Relaxed structures: Sn(100) on HfN(001) (rock salt structure)

The metal film is strained to fit the substrate, and the learned potential PET-MAD placed it. DFT then relaxed the substrate's upper half and the film's two nearest planes, with the rest of the film rigid.

The strained film alone (48 Sn atoms), relaxed in r2SCAN+rVV10:
48
Lattice="3.1926 9.5779 0 -9.5779 6.3852 0 0 0 29.6906" pbc="T T F"
Sn -2.065 1.796 15.228
Sn -4.246 4.189 15.228
Sn -6.324 6.571 15.17
Sn -3.15 7.4 15.235
Sn 0.027 8.179 15.23
Sn -8.479 9.04 15.22
Sn -5.254 9.813 15.224
Sn -7.449 12.176 15.243
Sn -4.235 12.923 15.229
Sn -6.331 15.367 15.202
Sn -1.054 4.988 15.257
Sn -2.073 10.577 15.251
Sn -6.405 6.482 18.134
Sn -6.272 15.481 18.15
Sn -2.112 1.674 18.166
Sn -4.199 4.312 18.17
Sn -1.114 4.834 18.185
Sn -3.079 7.491 18.17
Sn -0.026 8.075 18.166
Sn -8.38 9.122 18.16
Sn -5.298 9.649 18.163
Sn -1.999 10.722 18.183
Sn -7.387 12.299 18.176
Sn -4.302 12.834 18.166
Sn -1.956 2.189 21.128
Sn -4.351 3.786 21.128
Sn -0.892 5.382 21.128
Sn -6.213 6.978 21.128
Sn -3.287 6.978 21.128
Sn -8.608 8.575 21.128
Sn 0.172 8.575 21.128
Sn -5.149 10.171 21.128
Sn -2.222 10.171 21.128
Sn -7.544 11.767 21.128
Sn -4.085 13.363 21.128
Sn -6.479 14.96 21.128
Sn -4.085 4.584 24.062
Sn -1.158 4.584 24.062
Sn -6.479 6.18 24.062
Sn -3.021 7.776 24.062
Sn -0.094 7.776 24.062
Sn -8.342 9.373 24.062
Sn -5.415 9.373 24.062
Sn -1.956 10.969 24.062
Sn 0.97 10.969 24.062
Sn -7.278 12.565 24.062
Sn -4.351 12.565 24.062
Sn -6.213 15.758 24.062

The substrate's slab alone (44 Hf and 44 N atoms), relaxed in r2SCAN+rVV10:
88
Lattice="3.1926 9.5779 0 -9.5779 6.3852 0 0 0 29.6906" pbc="T T F"
N -1.596 1.596 5.5
N -4.789 4.788 5.5
N -1.596 4.788 5.5
N 1.596 4.788 5.5
N -7.982 7.981 5.5
N -4.789 7.981 5.5
N -1.596 7.981 5.5
N 1.596 7.981 5.5
N -4.789 11.174 5.5
N -1.596 11.174 5.5
N -4.789 14.366 5.5
Hf 0 0 5.663
Hf -3.192 3.192 5.663
Hf 0 3.192 5.663
Hf -6.385 6.385 5.663
Hf -3.192 6.385 5.663
Hf 0 6.385 5.663
Hf -6.385 9.578 5.663
Hf -3.193 9.578 5.663
Hf 0 9.578 5.663
Hf -6.385 12.77 5.663
Hf -3.192 12.77 5.663
N 0 0 7.816
Hf -1.596 1.596 7.816
N -3.193 3.193 7.816
N 0 3.193 7.816
Hf -4.789 4.789 7.816
Hf -1.596 4.789 7.816
Hf 1.596 4.789 7.816
N -6.385 6.385 7.816
N -3.193 6.385 7.816
N 0 6.385 7.816
Hf -7.982 7.981 7.816
Hf -4.789 7.982 7.816
Hf -1.596 7.981 7.816
Hf 1.596 7.981 7.816
N -6.385 9.578 7.816
N -3.193 9.578 7.816
N 0 9.578 7.816
Hf -4.789 11.174 7.816
Hf -1.596 11.174 7.816
N -6.385 12.771 7.816
N -3.193 12.771 7.816
Hf -4.789 14.367 7.816
Hf 0 0 10.06
N -1.596 1.596 10.098
Hf -3.193 3.192 10.06
Hf 0 3.193 10.06
N -4.789 4.789 10.098
N -1.596 4.789 10.098
N 1.596 4.789 10.098
Hf -6.385 6.385 10.06
Hf -3.193 6.385 10.06
Hf 0 6.385 10.06
N -7.982 7.981 10.098
N -4.789 7.981 10.098
N -1.596 7.981 10.098
N 1.596 7.981 10.098
Hf -6.385 9.578 10.06
Hf -3.193 9.578 10.06
Hf 0 9.578 10.06
N -4.789 11.174 10.098
N -1.596 11.174 10.098
Hf -6.385 12.77 10.06
Hf -3.193 12.77 10.06
N -4.789 14.367 10.098
Hf -1.596 1.596 12.236
Hf -4.789 4.789 12.236
Hf -1.596 4.789 12.236
Hf 1.597 4.789 12.236
Hf -7.981 7.981 12.236
Hf -4.789 7.981 12.236
Hf -1.596 7.981 12.236
Hf 1.597 7.981 12.236
Hf -4.789 11.174 12.236
Hf -1.596 11.174 12.236
Hf -4.789 14.367 12.236
N 0 0 12.388
N -3.193 3.192 12.388
N 0 3.192 12.388
N -6.385 6.385 12.388
N -3.192 6.385 12.388
N 0 6.385 12.388
N -6.385 9.578 12.388
N -3.192 9.578 12.388
N 0 9.578 12.388
N -6.385 12.77 12.388
N -3.192 12.77 12.388

The strained film alone (48 Sn atoms), relaxed in r2SCAN+rVV10:
48
Lattice="3.1926 9.5779 0 -9.5779 6.3852 0 0 0 29.6906" pbc="T T F"
Sn -2.049 1.908 14.573
Sn -4.253 4.175 14.573
Sn -0.985 5.101 14.573
Sn -6.306 6.697 14.573
Sn -3.189 7.368 14.573
Sn 0.08 8.294 14.573
Sn -8.51 8.964 14.573
Sn -5.241 9.89 14.573
Sn -2.124 10.56 14.573
Sn -7.445 12.156 14.573
Sn -4.177 13.082 14.573
Sn -6.381 15.349 14.573
Sn -2.145 1.717 17.497
Sn -4.151 4.369 17.497
Sn -1.081 4.91 17.497
Sn -6.402 6.506 17.497
Sn -3.087 7.562 17.497
Sn -0.017 8.103 17.497
Sn -8.408 9.158 17.497
Sn -5.338 9.699 17.498
Sn -2.023 10.754 17.497
Sn -7.344 12.35 17.497
Sn -4.273 12.891 17.497
Sn -6.28 15.543 17.497
Sn -1.954 2.245 20.462
Sn -4.348 3.842 20.462
Sn -0.89 5.438 20.462
Sn -6.211 7.034 20.462
Sn -3.284 7.034 20.462
Sn -8.605 8.631 20.462
Sn 0.175 8.631 20.462
Sn -5.146 10.227 20.462
Sn -2.22 10.227 20.462
Sn -7.541 11.823 20.462
Sn -4.082 13.42 20.462
Sn -6.477 15.016 20.462
Sn -4.082 4.64 23.395
Sn -1.156 4.64 23.395
Sn -6.477 6.236 23.395
Sn -3.018 7.833 23.395
Sn -0.091 7.833 23.395
Sn -8.339 9.429 23.395
Sn -5.412 9.429 23.395
Sn -1.954 11.025 23.395
Sn 0.973 11.025 23.395
Sn -7.275 12.621 23.395
Sn -4.348 12.621 23.395
Sn -6.211 15.814 23.395
